Relaxed surfaces of CsMo35P28Sb14 (P-6)

Miller indices refer to the conventional cell with roughly a = 8.6 Å, c = 23.5 Å. A slab's termination, or an adsorbate's site, needn't be the most stable one. Unless it was free, the lattice is the bulk crystal's, which may come from another functional.

A (10-10) slab (2 Cs, 70 Mo, 56 P and 28 Sb atoms), relaxed in r2SCAN+rVV10 with the first 67 atoms held:
156
Lattice="8.5561 0 0 0 23.5617 0 0 0 30.4939" pbc="T T F"
Mo 4.278 0 12.424
Mo 4.278 3.17 12.424
Mo 4.278 6.323 12.424
Cs 4.278 11.781 12.424
Mo 4.278 17.239 12.424
Mo 4.278 20.391 12.424
P 2.445 1.59 12.777
P 2.442 4.783 12.777
Sb 2.433 8.392 12.78
Sb 2.433 15.17 12.78
P 2.442 18.778 12.777
P 2.445 21.972 12.777
Mo 7.333 0 13.483
Mo 7.334 3.17 13.483
Mo 7.339 6.327 13.483
Mo 7.339 17.234 13.483
Mo 7.334 20.392 13.483
P 5.5 1.59 13.835
P 5.502 4.783 13.838
Sb 5.509 8.392 13.844
Sb 5.509 15.17 13.844
P 5.502 18.778 13.838
P 5.5 21.972 13.835
Mo 1.834 0 14.541
Mo 1.834 3.17 14.541
Mo 1.83 6.327 14.546
Mo 1.83 17.234 14.546
Mo 1.834 20.392 14.541
P 0 1.589 14.894
P 0 4.781 14.894
Sb 0 8.428 14.894
Sb 0 15.134 14.894
P 0 18.781 14.894
P 0 21.973 14.894
Mo 4.889 0 15.6
Mo 4.89 3.17 15.601
Mo 4.891 6.328 15.607
Mo 4.891 17.234 15.607
Mo 4.89 20.392 15.601
P 3.056 1.589 15.952
P 3.057 4.782 15.951
Sb 3.059 8.425 15.952
Sb 3.059 15.136 15.952
P 3.057 18.779 15.951
P 3.056 21.972 15.952
Mo 7.945 0 16.659
Mo 7.945 3.17 16.658
Mo 7.943 6.327 16.653
Mo 7.943 17.234 16.653
Mo 7.945 20.392 16.658
P 6.112 1.589 17.011
P 6.113 4.782 17.013
Sb 6.111 8.425 17.014
Sb 6.111 15.136 17.014
P 6.113 18.779 17.013
P 6.112 21.972 17.011
Mo 2.445 0 17.717
Mo 2.445 3.17 17.716
Mo 2.45 6.328 17.712
Mo 2.45 17.234 17.712
Mo 2.445 20.392 17.716
P 0.611 1.59 18.07
P 0.612 4.783 18.067
Sb 0.614 8.392 18.058
Sb 0.614 15.17 18.058
P 0.612 18.778 18.067
P 0.611 21.972 18.07
P 6.923 4.653 8.32
P 6.923 18.909 8.32
P 6.961 1.528 8.427
Sb 7.385 8.41 8.393
Sb 7.385 15.152 8.393
P 6.961 22.034 8.427
Mo 0.256 3.099 8.498
Mo 0.256 20.463 8.498
Mo 0.336 0 8.554
Mo 0.256 6.137 8.699
Mo 0.256 17.425 8.699
Sb 1.768 8.471 9.054
Sb 1.768 15.091 9.054
P 1.862 4.566 9.268
P 1.862 18.996 9.268
Mo 3.645 0 9.488
P 1.841 1.576 9.531
Mo 3.676 3.132 9.461
Mo 3.676 20.43 9.461
P 1.841 21.985 9.531
Mo 3.344 6.308 9.672
Mo 3.344 17.253 9.672
Mo 6.787 6.275 10.295
Mo 6.787 17.287 10.295
Mo 6.748 0 10.386
Mo 6.731 3.166 10.359
Sb 4.943 8.391 10.418
Sb 4.943 15.171 10.418
Mo 6.731 20.396 10.359
P 4.936 1.572 10.694
P 4.912 4.783 10.672
P 4.912 18.779 10.672
P 4.936 21.989 10.694
Mo 1.329 6.349 11.248
Mo 1.329 17.213 11.248
Mo 1.273 3.174 11.342
Mo 1.273 20.388 11.342
Mo 1.273 0 11.36
Sb 8.027 8.442 11.549
Sb 8.027 15.12 11.549
P 8.004 1.597 11.742
P 7.994 4.783 11.747
P 7.994 18.779 11.747
P 8.004 21.964 11.742
Mo 5.507 0 18.769
Mo 5.504 3.159 18.776
Mo 5.477 6.338 18.835
Mo 5.477 17.224 18.835
Mo 5.504 20.402 18.776
P 3.661 1.575 19.115
P 3.666 4.752 19.072
P 3.666 18.81 19.072
P 3.661 21.987 19.115
Sb 3.634 8.432 19.279
Sb 3.634 15.13 19.279
Mo 0.023 0 19.789
Mo 0.027 3.157 19.792
Mo 0.027 6.304 19.835
Cs 0.026 11.781 19.848
Mo 0.027 17.258 19.835
Mo 0.027 20.404 19.792
P 6.789 4.763 20.144
P 6.789 18.799 20.144
P 6.763 1.579 20.165
P 6.763 21.983 20.165
Sb 6.69 8.338 20.474
Sb 6.69 15.224 20.474
Mo 3.02 0 20.838
Mo 3.014 3.146 20.837
Mo 3.014 20.416 20.837
Mo 3.217 6.181 20.907
Mo 3.217 17.381 20.907
P 1.19 4.771 21.304
Sb 1.44 8.236 21.333
Sb 1.44 15.326 21.333
P 1.19 18.79 21.304
P 1.133 1.578 21.35
P 1.133 21.984 21.35
Mo 5.97 3.169 21.739
Mo 5.615 6.049 21.73
Mo 5.615 17.513 21.73
Mo 5.97 20.393 21.739
Mo 6.056 0 21.782
P 4.323 1.575 22.197
P 4.323 21.987 22.197
P 4.098 4.479 22.638
Sb 4.518 8.32 22.563
Sb 4.518 15.242 22.563
P 4.098 19.083 22.638
